Relaxed structures: PtSe2 on PtSeTe

In the stack, the two sheets are strained by up to about 3% to share a cell.

The stack (Pt25Se38Te12), relaxed in r2SCAN+rVV10:
75
Lattice="13.2887 0 0 6.6444 11.5084 0 0 0 22.9616" pbc="T T F"
Se 2.216 0.001 7.001
Se 5.537 1.919 7.004
Se 12.18 1.92 7.002
Se 8.859 3.836 7.004
Se 15.501 3.837 7.001
Se 5.536 5.753 7.002
Se 12.183 5.756 7
Se 8.861 7.673 7.002
Se 15.503 7.671 7
Se 5.536 9.588 7.001
Se 12.184 9.589 7.001
Se 15.504 11.507 7.003
Pt 6.646 0 8.313
Pt 13.287 0 8.308
Pt 3.321 1.92 8.31
Pt 9.965 1.918 8.312
Pt 6.644 3.836 8.313
Pt 13.287 3.838 8.309
Pt 3.321 5.753 8.311
Pt 9.968 5.754 8.312
Pt 6.645 7.67 8.309
Pt 13.29 7.672 8.31
Pt 9.969 9.591 8.308
Pt 16.61 9.587 8.31
Te 4.43 0.008 9.722
Te 7.75 1.917 9.733
Te 14.387 1.923 9.717
Te 4.427 3.84 9.73
Te 11.072 3.836 9.73
Te 7.759 5.752 9.728
Te 14.394 5.755 9.732
Te 4.431 7.665 9.725
Te 11.082 7.676 9.726
Te 7.757 9.59 9.709
Te 14.396 9.587 9.731
Te 17.713 11.5 9.719
Se 11.558 0.77 13.314
Se 1.854 1.642 13.315
Se 5.426 2.527 13.302
Se 8.999 3.419 13.3
Se 12.58 4.302 13.302
Se 16.157 5.187 13.3
Se 6.436 6.072 13.305
Se 10.014 6.95 13.306
Se 13.597 7.841 13.299
Se 17.172 8.735 13.307
Se 7.46 9.612 13.323
Se 11.043 10.49 13.311
Se 14.622 11.387 13.3
Pt 0.31 0.171 14.641
Pt 3.891 1.054 14.637
Pt 7.467 1.941 14.633
Pt 11.043 2.829 14.635
Pt 14.622 3.712 14.633
Pt 4.909 4.596 14.633
Pt 8.486 5.481 14.634
Pt 12.066 6.367 14.632
Pt 15.642 7.253 14.631
Pt 5.929 8.137 14.638
Pt 9.51 9.02 14.638
Pt 13.089 9.907 14.633
Pt 16.665 10.795 14.635
Se 5.938 0.464 15.965
Se 9.51 1.353 15.966
Se 13.087 2.239 15.966
Se 3.378 3.119 15.965
Se 6.953 4.004 15.966
Se 10.529 4.894 15.965
Se 14.111 5.776 15.962
Se 4.396 6.659 15.964
Se 7.974 7.545 15.966
Se 11.556 8.432 15.964
Se 15.133 9.318 15.964
Se 18.708 10.204 15.966
Se 9.001 11.087 15.966
